Relaxed structures: Mn6CN2

One point defect at a time was put into Mn6CN2: Mn vacancy; N interstitial; H interstitial. The perfect cell has 27 atoms. Its lattice was held, and the atoms relaxed.

Mn6CN2 (P-31m), spin-polarized, relaxed in r2SCAN:
{"group": "P-31m", "cell": {"a": 4.882, "c": 4.391}, "sites": [["C", "1a", 0, 0, 0], ["Mn", "6k", 0, 0.3383, 0.2457], ["N", "2d", "1/3", "2/3", 0.5]]}

A neutral Mn vacancy in Mn6CN2 (P-31m), 27-atom cell, spin-polarized, relaxed in r2SCAN:
26
Lattice="4.8821 0 4.3906 -2.441 4.228 4.3906 -2.441 -4.228 4.3906" pbc="T T T"
Mn -1.616 -2.842 3.286
Mn 0.832 -1.423 3.295
Mn -1.658 0 3.326
Mn 3.148 0 3.283
Mn 0.832 1.423 3.295
Mn -1.616 2.842 3.286
C -0.029 0 4.391
Mn -0.798 -1.49 5.454
Mn 1.624 0 5.472
Mn -0.798 1.49 5.454
N -2.446 -1.459 6.527
N -2.446 1.459 6.527
N 2.438 -1.394 6.617
N 2.438 1.394 6.617
N 0.045 -2.788 6.669
N 0.045 2.788 6.669
Mn 0.832 -1.419 7.727
Mn -1.624 0 7.657
Mn 0.832 1.419 7.727
C -4.862 0 8.768
C -0.007 0 8.813
Mn 1.587 -2.843 9.817
Mn 1.587 2.843 9.817
Mn -0.84 -1.412 9.899
Mn 1.678 0 9.866
Mn -0.84 1.412 9.899

A neutral Mn vacancy in Mn6CN2 (P-31m), 27-atom cell, spin-polarized, relaxed in PBEsol:
26
Lattice="4.7218 0 4.3412 -2.3609 4.0892 4.3412 -2.3609 -4.0892 4.3412" pbc="T T T"
Mn 3.069 0 3.23
Mn -1.562 -2.72 3.292
Mn 0.825 -1.403 3.275
Mn -1.596 0 3.279
Mn 0.825 1.403 3.275
Mn -1.562 2.72 3.292
C 0.01 0 4.337
C 4.717 0 4.337
Mn -0.799 -1.434 5.401
Mn 1.608 0 5.418
Mn -0.799 1.434 5.401
N 0.015 -2.716 6.539
N -2.364 -1.38 6.512
N 2.363 -1.367 6.525
N -2.364 1.38 6.512
N 2.363 1.367 6.525
N 0.015 2.716 6.539
Mn -1.572 0 7.541
Mn 0.816 -1.402 7.626
Mn 0.816 1.402 7.626
C -0.028 0 8.671
Mn 1.552 -2.718 9.732
Mn 1.552 2.718 9.732
Mn -0.832 -1.39 9.769
Mn 1.595 0 9.75
Mn -0.832 1.39 9.769

A neutral N interstitial in Mn6CN2 (P-31m), 27-atom cell, spin-polarized, relaxed in r2SCAN:
{"group": "R32", "cell": {"a": 8.456, "c": 13.172}, "sites": [["C", "9e", 0, 0.3346, 0.5], ["Mn", "18f", 0.1073, 0.8845, 0.754], ["Mn", "18f", 0.1073, 0.2162, 0.4151], ["Mn", "18f", 0.1079, 0.8858, 0.0844], ["N", "3a", 0, 0, 0], ["N", "3b", 0, 0, 0.5], ["N", "6c", 0, 0, 0.3158], ["N", "9d", 0, 0.6665, 0]]}

A neutral N interstitial in Mn6CN2 (P-31m), 27-atom cell, spin-polarized, relaxed in PBEsol:
{"group": "R32", "cell": {"a": 8.178, "c": 13.024}, "sites": [["C", "9e", 0, 0.3351, 0.5], ["Mn", "18f", 0.1054, 0.8822, 0.7542], ["Mn", "18f", 0.1073, 0.8866, 0.0838], ["Mn", "18f", 0.1075, 0.2171, 0.4147], ["N", "3a", 0, 0, 0], ["N", "3b", 0, 0, 0.5], ["N", "6c", 0, 0, 0.3192], ["N", "9d", 0, 0.665, 0]]}

A neutral H interstitial in Mn6CN2 (P-31m), 27-atom cell, spin-polarized, relaxed in r2SCAN:
{"group": "R32", "cell": {"a": 8.456, "c": 13.172}, "sites": [["C", "9e", 0, 0.6658, 0.5], ["H", "3b", 0, 0, 0.5], ["Mn", "18f", 0.1072, 0.2211, 0.7519], ["Mn", "18f", 0.1078, 0.2207, 0.0846], ["Mn", "18f", 0.108, 0.2201, 0.4177], ["N", "3a", 0, 0, 0], ["N", "6c", 0, 0, 0.3283], ["N", "9d", 0, 0.3333, 0]]}

A neutral H interstitial in Mn6CN2 (P-31m), 27-atom cell, spin-polarized, relaxed in PBEsol:
{"group": "R32", "cell": {"a": 8.178, "c": 13.024}, "sites": [["C", "9e", 0, 0.666, 0.5], ["H", "3b", 0, 0, 0.5], ["Mn", "18f", 0.1062, 0.2208, 0.7521], ["Mn", "18f", 0.1064, 0.2201, 0.0846], ["Mn", "18f", 0.1085, 0.2197, 0.4167], ["N", "3a", 0, 0, 0], ["N", "6c", 0, 0, 0.3288], ["N", "9d", 0, 0.3335, 0]]}
